Relaxed point defects in AgCuIn2Te2Se2 (C2)

Each is one defect in a periodic cell, named by the atoms that it adds and removes. Nearby atoms may have rearranged, and its site needn't be the most stable one. Unless it was free, the lattice is the bulk crystal's, which may come from another functional.

One Se vacancy (Ag6Cu6In12Se11Te12, charge +2), loosely relaxed in r2SCAN+rVV10:
47
Lattice="-4.281 6.1016 8.742 -4.281 -6.1016 8.742 8.6203 0 8.6928" pbc="T T T"
Ag 0.027 0.016 0.063
In -0.007 0.031 4.299
Ag 4.209 0.011 4.331
Se -0.016 -1.458 6.447
Cu -1.978 -2.808 6.481
In -2.115 3.305 6.57
Te -2.158 -4.308 8.558
Ag -0.036 -0.056 8.649
Te 2.096 1.702 8.561
In 4.324 0.047 8.723
Te -2.119 1.689 8.877
Cu 2.31 -2.73 10.896
Se 4.309 -1.415 10.898
Se 0.332 -1.349 10.922
In 2.061 3.197 10.899
Cu -2.155 3.317 10.853
Se -4.158 4.617 10.931
Se -0.144 4.632 10.889
In -1.368 -3.274 10.982
Te 2.086 -4.366 12.861
Te -2.148 1.728 12.862
Te 6.426 1.753 12.952
In 0.054 0.066 13.133
Ag 4.3 -0.018 13.181
Te -6.447 1.695 13.233
Te -2.141 -4.302 13.349
Te 2.23 1.775 13.281
Ag -4.239 0.297 13.714
In 2.147 -2.915 15.227
Se 4.505 -1.644 15.242
In -2.059 3.24 15.222
Se -0.011 -1.436 15.252
Cu 2.182 3.399 15.273
Se 0.146 4.695 15.285
Se 4.245 4.665 15.292
Cu -1.979 -2.753 15.378
Se -4.081 -1.556 15.414
In 4.231 0.43 16.685
Te 1.951 1.775 17.244
In -4.256 0.021 17.485
Ag -0.122 -0.046 17.456
Te 2.262 -4.343 17.615
Te -2.113 1.798 17.612
Cu 1.506 -3.121 19.633
In 2.224 3.246 19.61
Se -0.041 -1.413 19.669
In -0.042 0.008 21.866

One Se vacancy (Ag6Cu6In12Se11Te12, charge -2), loosely relaxed in r2SCAN+rVV10:
47
Lattice="-4.281 6.1016 8.742 -4.281 -6.1016 8.742 8.6203 0 8.6928" pbc="T T T"
In 0.071 0.104 4.362
Cu -2.175 -2.855 6.482
Se -0.116 -1.438 6.501
In -2.145 3.093 6.677
Te 2.058 1.76 8.522
In 4.262 0.06 8.727
Ag -4.156 -6.024 8.805
Te -2.175 -4.102 8.758
Ag -0.111 0.014 8.817
Te -2.391 1.478 8.926
Cu -2.13 3.221 10.783
Se -0.126 4.617 10.804
Cu 2.302 -2.774 10.875
Se 4.295 -1.396 10.929
In 2.135 3.255 10.872
Se 0.278 -1.472 10.989
Se -4.122 4.647 10.973
In -2.386 -2.316 11.202
Ag -4.084 -0.496 12.53
Te 6.53 1.909 12.786
Te 2.192 -4.423 12.858
Te -2.172 1.671 12.887
In 0.124 0.071 13.065
Ag 0.03 6.008 13.063
Ag 4.427 0.059 13.201
Te -6.129 1.584 13.213
Te -1.989 -4.365 13.257
Te 2.285 1.823 13.273
In 2.265 -2.817 15.145
Cu -2.163 -2.712 15.248
Se -4.253 -1.424 15.238
Se -0.024 -1.447 15.223
In -2.171 3.235 15.22
Cu 2.218 3.422 15.281
Se 0.111 4.628 15.327
Se 4.304 4.676 15.282
Se 4.466 -1.445 15.385
Te 2.262 1.793 17.259
In -4.41 0.124 17.433
Ag 0.096 0.12 17.386
Te 2.229 -4.359 17.523
Te -2.105 1.741 17.577
In 3.7 -0.676 18.186
Cu 2.093 -2.638 19.4
Se 0.08 -1.377 19.629
In 2.229 3.233 19.596
In 0.157 0.052 21.862

One Se vacancy (Ag6Cu6In12Se11Te12, charge +1, atomic moments summing to 0.7 μB), loosely relaxed in r2SCAN+rVV10:
47
Lattice="-4.281 6.1016 8.742 -4.281 -6.1016 8.742 8.6203 0 8.6928" pbc="T T T"
Ag 0.016 0.01 0.083
In 0.021 0.046 4.346
Cu -1.96 -2.899 6.477
Se -0.039 -1.492 6.46
In -2.102 3.319 6.568
Te -2.217 -4.299 8.574
Ag -0.077 -0.033 8.625
Te 2.074 1.719 8.559
In 4.284 0.054 8.75
Te -2.162 1.703 8.873
Cu 2.3 -2.692 10.908
Se 4.322 -1.405 10.929
Se 0.355 -1.26 10.907
In 2.029 3.185 10.901
Cu -2.149 3.329 10.859
Se -0.148 4.652 10.864
In -0.756 -3.681 10.993
Se -4.156 4.628 10.965
Te 2.098 -4.364 12.882
Te -2.128 1.752 12.876
Ag -0.172 -6.008 13.045
Te 6.392 1.717 12.979
In 0.061 0.056 13.103
Te -6.436 1.666 13.192
Te -2.254 -4.201 13.306
Ag 4.242 -0.017 13.254
Te 2.202 1.816 13.311
Ag -4.217 0.294 13.686
Se 4.516 -1.712 15.246
In -2.044 3.263 15.233
In 2.144 -2.928 15.252
Se 0.003 -1.425 15.25
Cu 2.147 3.442 15.304
Se 4.24 4.661 15.303
Se 0.131 4.757 15.275
Cu -1.95 -2.756 15.381
Se -4.062 -1.559 15.391
In 4.223 0.487 16.497
Te 1.943 1.781 17.242
In -4.336 0.053 17.424
Ag -0.131 -0.042 17.465
Te 2.238 -4.357 17.64
Te -2.117 1.805 17.606
In 2.238 3.253 19.604
Cu 1.455 -3.152 19.662
Se -0.068 -1.422 19.675
In -0.042 -0.004 21.875

One Te vacancy (Ag6Cu6In12Se12Te11, charge +2), loosely relaxed in r2SCAN+rVV10:
47
Lattice="-4.281 6.1016 8.742 -4.281 -6.1016 8.742 8.6203 0 8.6928" pbc="T T T"
In 0.711 -0.444 4.245
Ag 3.839 0.111 4.373
Cu -2.076 -2.749 6.481
Se 0.017 -1.557 6.465
In -2.213 3.65 7.053
Te -2.127 -4.313 8.511
Te 2.104 1.759 8.541
Ag 0.127 -0.15 8.69
In 4.297 0.069 8.687
Te -2.007 1.595 8.853
In -2.144 -2.815 10.835
Se 4.256 -1.471 10.815
Cu -2.073 3.249 10.834
Se -4.136 4.541 10.758
Se 0.151 -1.485 10.933
Se -4.362 -1.369 10.912
In 2.139 3.23 10.898
Se -0.096 4.663 10.939
Cu 2.207 -2.765 10.987
Te 1.939 -4.411 12.941
Te -2.137 1.711 12.912
Ag 3.968 -0.343 13.086
In 0.096 0.056 13.063
Ag -4.306 0.029 13.176
Te 2.31 1.762 13.249
Te -2.44 -4.102 13.302
Te -6.423 1.746 13.252
Se 4.134 4.651 15.127
Se -0.006 -1.447 15.215
Cu 2.085 3.354 15.237
Se 0.094 4.695 15.247
In 2.199 -2.926 15.292
Se 4.472 -1.512 15.313
In -2.018 3.093 15.335
Cu -2.072 -2.621 15.426
Se -4.158 -1.374 15.4
Te 2.088 1.751 17.213
Ag -8.462 -0.021 17.358
In 4.267 0.074 17.404
Ag 0.06 -0.139 17.495
In -4.201 0.131 17.588
Te 2.287 -4.433 17.664
Te -1.96 1.72 17.732
Cu 2.217 -2.436 19.173
In 2.175 3.189 19.582
Se 0.127 -1.509 19.716
In -0.047 0.129 21.742

One Te vacancy (Ag6Cu6In12Se12Te11, charge -2), relaxed in r2SCAN+rVV10:
47
Lattice="-4.281 6.1016 8.742 -4.281 -6.1016 8.742 8.6203 0 8.6928" pbc="T T T"
In -0.825 0.003 4.375
Ag 4.042 0.07 4.431
In -2.173 3.088 5.42
Cu -2.064 -2.778 6.61
Se -0.038 -1.454 6.586
Te -2.116 1.934 8.446
Te 2.107 1.701 8.539
Te -2.198 -4.417 8.606
Ag -0.184 0.034 8.837
In 4.328 0.027 8.758
In -4.145 0.125 8.752
Ag -4.316 5.937 8.818
Cu -2.052 3.263 10.675
In 2.184 3.188 10.909
Se -0.034 4.639 10.923
In -2.161 -2.94 10.993
Cu 2.251 -2.718 10.956
Se 0.109 -1.509 10.977
Se 4.308 -1.409 10.966
Se -4.303 -1.335 10.964
Se -4.133 4.519 11.022
Te -2.013 1.783 12.863
Te 2.003 -4.315 12.99
In 0.131 0.011 13.129
Ag 5.046 0.234 13.132
Te 2.491 1.59 13.218
Te -2.524 -4.49 13.258
Ag -4.183 0.11 13.303
Te -6.425 1.736 13.288
Cu -2.15 -2.828 15.2
Cu 2.234 3.278 15.181
Se 4.24 4.601 15.23
Se -0.071 -1.534 15.253
Se 4.493 -1.431 15.288
In -2.12 3.269 15.267
Se 0.189 4.621 15.33
In 2.244 -2.84 15.381
Se -4.146 -1.498 15.353
Te 2.123 1.668 17.233
In -4.241 -0.007 17.448
Ag -0.041 -0.057 17.468
Te -2.078 1.778 17.657
Te 2.273 -4.355 17.788
Cu 2.23 -2.468 19.538
In 2.241 3.187 19.569
Se 0.104 -1.421 19.746
In -0.076 0.077 21.942

One Te vacancy (Ag6Cu6In12Se12Te11, charge +1, atomic moments summing to 0.7 μB), relaxed in r2SCAN+rVV10:
47
Lattice="-4.281 6.1016 8.742 -4.281 -6.1016 8.742 8.6203 0 8.6928" pbc="T T T"
In 1.048 -0.677 4.188
Ag 3.836 0.16 4.382
Se -0.014 -1.536 6.445
Cu -2.089 -2.747 6.461
In -2.292 3.968 7.561
Te -2.095 -4.271 8.526
Te 2.139 1.786 8.517
Ag 0.222 -0.178 8.668
In 4.306 0.066 8.699
Te -1.956 1.521 8.836
Se -4.171 4.549 10.662
Se 4.254 -1.463 10.832
Cu -2.095 3.23 10.802
In -2.159 -2.798 10.878
Se 0.142 -1.465 10.94
Se -4.398 -1.364 10.912
In 2.126 3.239 10.88
Se -0.103 4.674 10.922
Cu 2.191 -2.735 10.989
Te 1.939 -4.405 12.929
Te -2.16 1.719 12.934
Ag 3.951 -0.324 13.102
In 0.079 0.065 13.066
Ag -4.322 0.006 13.208
Te -6.443 1.739 13.233
Te 2.282 1.775 13.238
Te -2.535 -4.088 13.301
Se 4.081 4.555 15.011
Se 0.013 -1.429 15.224
Cu 1.997 3.361 15.23
In 2.199 -2.923 15.288
Se 4.461 -1.505 15.32
Se 0.023 4.695 15.26
Cu -2.056 -2.609 15.372
Se -4.162 -1.407 15.412
In -2.099 3.089 15.374
Ag -8.393 -0.04 17.219
Te 2.08 1.737 17.194
In 4.296 0.098 17.42
Ag 0.077 -0.147 17.519
In -4.17 0.132 17.544
Te 2.332 -4.474 17.637
Te -1.94 1.722 17.765
Cu 2.217 -2.482 19.147
In 2.182 3.191 19.561
Se 0.134 -1.54 19.705
In -0.055 0.099 21.741

One Te vacancy (Ag6Cu6In12Se12Te11, charge -1, atomic moments summing to 0.7 μB), loosely relaxed in r2SCAN+rVV10:
47
Lattice="-4.281 6.1016 8.742 -4.281 -6.1016 8.742 8.6203 0 8.6928" pbc="T T T"
Ag 4.095 0.041 4.416
In -0.702 0.101 4.355
In -2.26 2.823 5.996
Se -0.074 -1.444 6.531
Cu -2.125 -2.74 6.586
Te 2.1 1.711 8.516
Te -2.203 -4.4 8.565
Ag -0.119 -0.022 8.785
In 4.312 0.031 8.752
In -4.246 0.068 8.789
Te -2.133 1.844 8.771
Ag -4.279 5.943 8.787
In 2.182 3.179 10.892
Cu -2.086 3.356 10.882
Se -0.022 4.651 10.903
In -2.127 -2.943 10.955
Cu 2.294 -2.7 10.956
Se 0.139 -1.512 10.969
Se -4.34 -1.42 10.968
Se 4.323 -1.327 11.021
Se -4.182 4.581 11.013
Te 2.044 -4.349 12.936
Te -2.056 1.732 12.915
In 0.149 0.021 13.107
Te -2.446 -4.487 13.234
Ag 5.168 0.479 13.19
Te 2.497 1.62 13.219
Ag -4.23 0.031 13.281
Te -6.4 1.744 13.289
Cu -2.142 -2.824 15.176
Se -0.077 -1.519 15.23
Se 4.488 -1.354 15.244
Cu 2.239 3.308 15.175
Se 4.274 4.587 15.213
In 2.247 -2.817 15.279
Se -4.23 -1.608 15.315
In -2.129 3.278 15.266
Se 0.18 4.621 15.33
Te 2.103 1.708 17.23
In -4.28 -0.033 17.398
Ag -0.052 -0.033 17.442
Te 2.286 -4.386 17.639
Te -2.111 1.775 17.643
Cu 2.198 -2.469 19.287
In 2.199 3.209 19.584
Se 0.113 -1.442 19.701
In -0.014 0.057 21.888

One Cu vacancy (Ag6Cu5In12Se12Te12, charge -1), loosely relaxed in r2SCAN+rVV10:
47
Lattice="-4.281 6.1016 8.742 -4.281 -6.1016 8.742 8.6203 0 8.6928" pbc="T T T"
Ag 4.294 -0.022 4.386
In -0.082 0.088 4.37
Cu -2.13 -2.787 6.529
Se -0.083 -1.464 6.503
In -2.147 3.222 6.463
Te 2.1 1.721 8.533
Te -2.208 -4.377 8.557
Ag -0.04 -0.036 8.749
In 4.366 0.082 8.692
Ag 8.439 0.06 8.737
In -4.241 0.021 8.769
Te -2.09 1.783 8.854
Se -4.312 -1.518 10.844
In -2.08 -2.846 10.899
Cu 2.242 -2.753 10.872
Se 4.27 -1.429 10.86
In 2.156 3.247 10.88
Cu -2.119 3.356 10.89
Se -0.074 4.666 10.87
Se 0.183 -1.465 10.958
Se -4.18 4.646 10.967
Te 6.475 1.896 12.728
Te 2.122 -4.329 12.91
Te -2.184 1.74 12.895
Ag -4.302 -0.08 13.044
In 0.019 0.04 13.119
Ag 4.444 0.071 13.099
Te 2.226 1.725 13.231
Te -2.086 -4.371 13.253
Te -6.394 1.702 13.259
In -2.108 3.244 15.245
In 2.219 -2.893 15.3
Cu -2.078 -2.762 15.27
Se -4.147 -1.474 15.306
Se -0.032 -1.454 15.269
Se 4.464 -1.449 15.265
Cu 2.231 3.31 15.262
Se 0.17 4.616 15.318
Se 4.243 4.67 15.263
Te 2.137 1.69 17.267
In -4.285 0.047 17.439
Ag 0.005 -0.095 17.595
Te -2.065 1.74 17.603
Te 2.156 -4.207 17.726
In 2.201 3.216 19.601
Se 0.143 -1.568 19.748
In -0.014 0.012 21.798

One In vacancy (Ag6Cu6In11Se12Te12, charge -3), loosely relaxed in r2SCAN+rVV10:
47
Lattice="-4.281 6.1016 8.742 -4.281 -6.1016 8.742 8.6203 0 8.6928" pbc="T T T"
In 0.045 -0.031 4.239
Ag 4.241 -0.031 4.406
Cu -2.091 -2.852 6.345
Se -0.054 -1.444 6.5
In -2.146 3.199 6.535
Te -2.203 -4.338 8.463
Te 2.149 1.763 8.54
Ag 0.008 -0.014 8.749
In 4.273 -0.066 8.861
Te -2.116 1.715 8.895
Ag -4.257 6.002 8.899
In -2.174 -2.848 10.84
Se 4.357 -1.654 10.833
Cu 2.232 -2.703 10.921
Se -4.375 -1.401 10.877
In 2.245 3.244 10.915
Cu -2.11 3.402 10.896
Se -0.019 4.643 10.873
Se 0.127 -1.486 10.958
Se -4.21 4.499 11.002
Te 2.126 -4.417 12.901
Ag 4.217 -0.151 12.945
Te -2.194 1.716 12.897
Te 6.419 1.679 12.886
In 0.027 0.054 13.102
Te -2.103 -4.313 13.231
Ag -4.51 0.096 13.164
Te 2.242 1.757 13.294
In 2.209 -2.909 15.245
Se 4.252 4.637 15.233
Cu -2.076 -2.733 15.265
Se -4.168 -1.467 15.294
Se 4.455 -1.494 15.28
Se -0.016 -1.439 15.271
In -2.119 3.216 15.262
Se 0.132 4.617 15.336
Cu 2.195 3.254 15.399
In 4.137 0.127 17.361
In -4.297 0.046 17.45
Ag 0.197 0.105 17.469
Te 2.223 -4.412 17.606
Te -2.078 1.717 17.634
Te 2.178 1.972 17.579
Cu 2.237 -2.779 19.624
Se 0.189 -1.436 19.688
Te 2.18 1.976 21.599
In 0.223 0.133 21.877

One In vacancy (Ag6Cu6In11Se12Te12, charge -2, atomic moments summing to 0.8 μB), relaxed in r2SCAN+rVV10:
47
Lattice="-4.281 6.1016 8.742 -4.281 -6.1016 8.742 8.6203 0 8.6928" pbc="T T T"
In 0.032 -0.036 4.213
Ag 4.256 -0.021 4.414
Cu -2.093 -2.82 6.355
Se -0.049 -1.446 6.472
In -2.141 3.197 6.528
Te -2.188 -4.33 8.46
Te 2.134 1.758 8.559
Ag 0.001 -0.031 8.729
In 4.271 -0.055 8.855
Te -2.112 1.716 8.893
Ag -4.246 6.027 8.885
Se 4.354 -1.649 10.825
In -2.167 -2.847 10.856
Cu 2.23 -2.695 10.913
Se -4.379 -1.409 10.897
In 2.237 3.248 10.939
Cu -2.102 3.391 10.894
Se -0.023 4.644 10.891
Se 0.126 -1.476 10.955
Se -4.195 4.499 10.962
Te 2.13 -4.405 12.895
Ag 4.229 -0.157 12.941
Te -2.202 1.718 12.895
Te 6.415 1.675 12.878
In 0.007 0.05 13.109
Te -2.104 -4.324 13.242
Ag -4.515 0.097 13.169
Te 2.242 1.732 13.321
Se 4.267 4.661 15.223
In 2.208 -2.919 15.25
Cu -2.073 -2.743 15.279
Se -4.163 -1.466 15.295
Se 4.447 -1.478 15.281
Se -0.021 -1.445 15.275
In -2.108 3.213 15.259
Se 0.144 4.614 15.342
Cu 2.229 3.268 15.401
In 4.17 0.115 17.397
In -4.292 0.034 17.461
Ag 0.133 0.056 17.476
Te 2.223 -4.411 17.61
Te -2.085 1.733 17.642
Te 2.124 1.929 17.558
Cu 2.235 -2.783 19.621
Se 0.188 -1.442 19.694
Te 2.202 2.005 21.575
In 0.223 0.154 21.859

One interstitial Se atom (Ag6Cu6In12Se13Te12, charge -2), relaxed in r2SCAN+rVV10:
49
Lattice="-4.281 6.1016 8.742 -4.281 -6.1016 8.742 8.6203 0 8.6928" pbc="T T T"
Ag -0.013 0.065 0.127
In 0.064 0.067 4.356
Se 0.055 -1.5 6.424
In -2.473 3.051 6.485
Cu -1.884 -2.865 6.625
Te -2.041 -4.48 8.59
Te 1.876 1.221 8.649
In 4.311 -0.019 8.651
Ag -0.351 -0.423 8.807
Te -2.13 1.666 8.905
In 2.233 3.418 10.48
In -2.049 -2.969 10.934
Se -4.287 -1.553 10.858
Se 4.462 -1.365 10.91
Cu 2.431 -2.577 11.05
Cu -2.084 3.201 10.999
Se -4.052 4.612 10.98
Se -0.144 4.607 10.982
Se 0.183 -1.577 11.09
Te 2.245 -4.437 12.813
Te 6.408 1.627 12.793
Te 2.334 1.929 12.942
Te -2.118 1.569 12.984
Ag -0.004 -6.06 13.115
Ag -4.295 -0.147 13.097
In 0.26 0.105 13.057
Ag 4.219 -0.033 13.238
Te -6.287 1.747 13.279
Te -2.058 -4.278 13.403
In 2.495 -2.926 15.107
Cu 2.204 3.247 15.108
Se -4.648 -1.625 15.214
Se 0.833 -1.052 15.23
In -1.992 3.206 15.228
Se 0.232 4.606 15.236
Se 4.743 -1.546 15.294
Se 4.109 4.683 15.341
Cu -2.724 -3.079 15.53
Se -1.799 -1.381 16.901
Te 2.201 1.769 17.218
In -4.069 -0.149 17.447
In 4.315 -0.054 17.411
Te 2.188 -4.332 17.527
Te -2.221 2.131 17.715
Ag -0.058 0.418 17.83
Cu 2.273 -2.793 19.608
In 2.324 3.225 19.592
Se 0.339 -1.4 19.759
In 0.168 -0.012 21.905

One interstitial Se atom (Ag6Cu6In12Se13Te12, charge -1, atomic moments summing to 0.7 μB), relaxed in r2SCAN+rVV10:
49
Lattice="-4.281 6.1016 8.742 -4.281 -6.1016 8.742 8.6203 0 8.6928" pbc="T T T"
In 0.062 0.06 4.342
Se 0.039 -1.527 6.399
In -2.413 3.086 6.474
Cu -1.935 -2.853 6.635
Te -2.044 -4.431 8.634
In 4.361 0.017 8.637
Ag -0.365 -0.372 8.704
Te 1.901 1.237 8.714
Ag -4.276 -6.037 8.838
In -4.254 -0.005 8.752
Te -2.101 1.737 8.908
In 2.197 3.383 10.688
Cu 2.356 -2.632 10.949
Se -4.275 -1.53 10.866
Se 4.395 -1.393 10.865
In -2.038 -2.929 10.986
Se 0.193 -1.533 10.973
Cu -2.118 3.253 11.011
Se -4.102 4.624 10.962
Se -0.171 4.641 11.063
Te 2.26 -4.398 12.817
Te 6.432 1.653 12.789
In 0.256 0.11 13.001
Te -2.105 1.593 12.959
Ag -4.279 -0.114 13.078
Te 2.371 1.878 13.075
Ag 0.031 -6.003 13.169
Ag 4.29 -0.069 13.158
Te -6.286 1.747 13.306
Te -2.075 -4.284 13.437
In 2.5 -2.876 15.115
Se 0.519 -1.297 15.101
Se -4.588 -1.55 15.228
In -1.986 3.223 15.216
Cu 2.241 3.286 15.182
Se 4.719 -1.484 15.304
Se 0.248 4.613 15.25
Se 4.163 4.703 15.306
Cu -2.754 -3.1 15.597
Se -1.891 -1.498 17.087
Te 2.211 1.759 17.247
Te 2.226 -4.309 17.515
In -4.127 -0.122 17.528
Ag 0.042 0.171 17.533
Te -2.089 1.98 17.657
Cu 2.296 -2.784 19.595
In 2.277 3.226 19.633
Se 0.344 -1.422 19.74
In 0.166 0.011 21.858

One interstitial Te atom (Ag6Cu6In12Se12Te13, charge -2), loosely relaxed in r2SCAN+rVV10:
49
Lattice="-4.281 6.1016 8.742 -4.281 -6.1016 8.742 8.6203 0 8.6928" pbc="T T T"
In 0.005 0.06 4.387
Se 0.02 -1.418 6.537
Cu -2.008 -2.685 6.585
In -2.14 3.143 6.624
Te -2.191 -4.363 8.548
Te 2.212 1.769 8.57
In -4.291 0.011 8.789
Ag 0.118 -0.005 8.774
In 4.449 0.108 8.761
Te -2.065 1.652 8.936
Ag -4.236 5.97 8.867
Se -0.158 4.428 10.778
In -2.135 -2.884 10.908
Se 4.217 -1.441 10.889
Cu -2.21 3.201 10.907
In 2.264 3.301 10.909
Cu 2.17 -2.722 10.971
Se -4.303 -1.389 11.017
Se 0.07 -1.45 10.958
Se -4.182 4.548 11.061
Te -2.285 1.648 12.894
Te 6.426 1.743 12.934
Ag -0.361 5.72 13.091
In -0.051 0.019 13.197
Ag 4.291 0.022 13.219
Te 2.157 1.802 13.248
Te -2.074 -4.343 13.302
Ag -4.47 -0.028 13.288
Te -6.512 1.794 13.336
In 2.315 -2.097 13.78
Te 2.092 -4.631 15.03
In -2.081 3.209 15.161
Cu -2.13 -2.706 15.31
Se -0.13 -1.441 15.324
Cu 2.236 3.322 15.304
Se 4.307 4.565 15.312
Se -4.215 -1.512 15.409
Se 4.596 -1.443 15.436
Se 0.152 4.569 15.387
Te 2.117 1.698 17.301
In -4.284 0.04 17.541
Te -2.117 1.813 17.517
Ag -0.078 -0.057 17.55
Te 2.376 -4.379 17.945
In 2.134 3.221 19.628
Cu 2.29 -2.632 19.791
Se 0.243 -1.444 19.766
Te -2.451 1.099 20.786
In -0.138 0.117 21.976

One interstitial Te atom (Ag6Cu6In12Se12Te13, charge -1, atomic moments summing to 0.7 μB), loosely relaxed in r2SCAN+rVV10:
49
Lattice="-4.281 6.1016 8.742 -4.281 -6.1016 8.742 8.6203 0 8.6928" pbc="T T T"
In -0.045 0.062 4.383
Se -0.007 -1.412 6.541
Cu -1.997 -2.736 6.58
In -2.085 3.173 6.613
Te 2.231 1.77 8.513
Te -2.184 -4.38 8.553
In -4.298 0.034 8.788
Ag 0.113 0.032 8.759
In 4.425 0.08 8.813
Ag -4.225 5.944 8.822
Te -2.072 1.678 8.938
Se -0.129 4.44 10.755
In -2.112 -2.887 10.906
Se 4.229 -1.456 10.949
Cu -2.205 3.254 10.9
In 2.269 3.268 10.866
Se -4.294 -1.405 10.998
Se 0.09 -1.409 10.964
Se -4.199 4.571 11.046
Cu 2.162 -2.684 11.17
Te -2.373 1.736 12.912
Te 6.356 1.721 12.955
In -0.152 0.146 13.104
Ag -0.394 5.659 13.095
Te 2.125 1.801 13.233
Te -2.084 -4.38 13.268
Ag -4.485 -0.054 13.265
Ag 4.186 -0.034 13.281
Te -6.522 1.768 13.325
In 2.299 -2.172 13.955
Te 2.103 -4.666 15.094
Cu -2.027 -2.724 15.23
Se -0.062 -1.359 15.203
In -2.081 3.246 15.213
Cu 2.271 3.323 15.303
Se 4.333 4.569 15.258
Se -4.126 -1.513 15.389
Se 0.181 4.573 15.407
Se 4.581 -1.495 15.452
Te 2.115 1.71 17.292
Ag -0.085 -0.028 17.5
In -4.243 0.056 17.511
Te -2.098 1.861 17.584
Te 2.376 -4.43 17.986
In 2.155 3.205 19.637
Se 0.242 -1.46 19.688
Cu 2.296 -2.65 19.816
Te -2.476 1.097 20.837
In -0.116 0.077 21.889

One interstitial In atom (Ag6Cu6In13Se12Te12, charge +3), relaxed in r2SCAN+rVV10:
49
Lattice="-4.281 6.1016 8.742 -4.281 -6.1016 8.742 8.6203 0 8.6928" pbc="T T T"
In -0.156 -0.043 4.366
Ag 4.24 0.014 4.408
Se -0.024 -1.468 6.532
In -2.104 3.229 6.492
Cu -1.989 -2.842 6.577
Te -2.269 -4.425 8.549
Te 2.037 1.665 8.628
Ag -0.18 -0.078 8.737
Ag 8.402 0.02 8.694
In -4.203 0.198 8.845
Te -2.025 1.898 8.935
In 4.168 -0.193 9.029
In -2.095 -2.8 10.781
Cu 2.19 -2.795 10.887
Se -4.358 -1.452 10.864
Se 0.17 -1.475 10.924
Se -4.205 4.659 10.92
In 2.181 3.299 10.966
Cu -2.119 3.45 10.972
Se -0.056 4.709 10.97
Se 4.28 -1.601 11.136
Te 6.419 1.812 12.777
Te -2.257 1.755 12.882
Te 2.165 -4.282 12.985
In -0.055 0.095 13.001
Ag -4.309 -0.109 13.141
Te -2.245 -4.33 13.155
Ag 4.292 0.101 13.17
Te -6.371 1.693 13.309
Te 2.158 1.759 13.278
In 2.579 -2.49 15.163
Se 0.05 -1.442 15.198
In -2.105 3.195 15.248
In -0.001 -4.333 15.251
Cu -2.154 -2.799 15.297
Cu 2.234 3.372 15.272
Se 4.275 4.636 15.253
Se -4.126 -1.454 15.393
Se 4.8 -1.278 15.364
Se 0.163 4.639 15.433
Te 2.113 1.717 17.224
Te 2.053 -4.288 17.442
Ag 0.004 -0.048 17.48
In -4.29 0.089 17.523
Te -2.057 1.739 17.621
Cu 2.207 -2.711 19.49
In 2.272 3.112 19.621
Se 0.146 -1.451 19.675
In 0.063 0.001 21.857

One interstitial In atom (Ag6Cu6In13Se12Te12, charge +1), loosely relaxed in r2SCAN+rVV10:
49
Lattice="-4.281 6.1016 8.742 -4.281 -6.1016 8.742 8.6203 0 8.6928" pbc="T T T"
In 0.038 0.064 4.416
Cu -2.136 -2.705 6.508
Se -0.051 -1.483 6.512
In -2.026 3.129 6.456
Te 2.11 1.726 8.508
Te -2.097 -4.233 8.555
In 4.281 0.02 8.698
Ag 0.142 -0.181 8.79
Te -2.018 1.512 8.854
In -2.391 4.726 8.902
In -2.12 -2.819 10.941
Cu 2.236 -2.76 10.877
Se 4.252 -1.456 10.86
Se -4.351 -1.43 10.942
Cu -2.019 3.144 10.943
In 2.266 3.17 10.878
Se 0.054 4.613 10.877
Se 0.173 -1.512 11.01
Se -4.215 4.576 11.051
Te 6.422 1.689 12.813
Te 2.1 -4.371 12.858
Te -2.184 1.661 12.954
Ag 4.298 -0.065 13.094
In 0.068 0.047 13.098
Ag 0.025 6.017 13.094
Te -2.032 -4.392 13.237
Ag -4.359 -0.039 13.193
Te 2.254 1.731 13.248
Te -6.405 1.739 13.298
In 2.191 -2.867 15.183
Cu -1.972 -2.799 15.233
Se -0.009 -1.432 15.245
In -2.084 3.241 15.233
Cu 2.192 3.355 15.211
Se 4.233 4.607 15.161
Se -4.003 -1.539 15.278
Se 4.432 -1.478 15.287
Se 0.161 4.627 15.302
Te 2.173 1.754 17.223
Ag 4.125 -5.829 17.3
In 4.292 -0.014 17.448
In -4.101 0.088 17.401
Ag 0.101 -0.052 17.484
Te 2.07 -4.224 17.604
Te -1.953 1.776 17.606
In 2.143 3.161 19.607
Cu 2.249 -2.703 19.665
Se 0.184 -1.462 19.675
In 0.008 0.054 21.797

One interstitial In atom (Ag6Cu6In13Se12Te12, charge +2, atomic moments summing to 0.7 μB), relaxed in r2SCAN+rVV10:
49
Lattice="-4.281 6.1016 8.742 -4.281 -6.1016 8.742 8.6203 0 8.6928" pbc="T T T"
In -0.16 -0.021 4.365
Se -0.016 -1.448 6.536
In -2.119 3.244 6.52
Cu -1.983 -2.809 6.562
Te -2.246 -4.403 8.534
Ag 8.467 -0.003 8.732
Te 2.031 1.671 8.664
Ag -0.166 -0.074 8.76
In -4.241 0.165 8.811
Te -2.064 1.856 8.926
In 4.264 -0.08 8.993
In -2.111 -2.798 10.787
Cu 2.198 -2.749 10.866
Se 0.154 -1.471 10.95
Se -4.346 -1.414 10.89
Cu -2.115 3.413 10.948
Se -4.195 4.635 10.949
Se -0.052 4.663 10.877
In 2.197 3.285 10.961
Se 4.287 -1.559 11.075
Te 6.387 1.804 12.831
Te 2.167 -4.291 12.92
Te -2.236 1.771 12.9
In -0.047 0.094 13.04
Ag -0.068 6.054 13.04
Te -2.26 -4.337 13.131
Ag -4.298 -0.068 13.158
Ag 4.272 0.06 13.165
Te -6.371 1.707 13.309
Te 2.165 1.761 13.282
In -0.019 -4.411 15.192
In 2.502 -2.594 15.212
Se 0.017 -1.425 15.216
Cu -2.161 -2.822 15.31
In -2.082 3.225 15.257
Cu 2.233 3.365 15.275
Se 4.263 4.655 15.259
Se -4.135 -1.463 15.366
Se 4.73 -1.328 15.353
Se 0.171 4.641 15.411
Te 2.103 1.721 17.234
Ag -0.019 -0.042 17.483
In -4.277 0.089 17.481
Te 2.166 -4.273 17.566
Te -2.065 1.761 17.623
Cu 2.239 -2.695 19.579
In 2.255 3.126 19.62
Se 0.161 -1.449 19.685
In 0.05 0.022 21.853
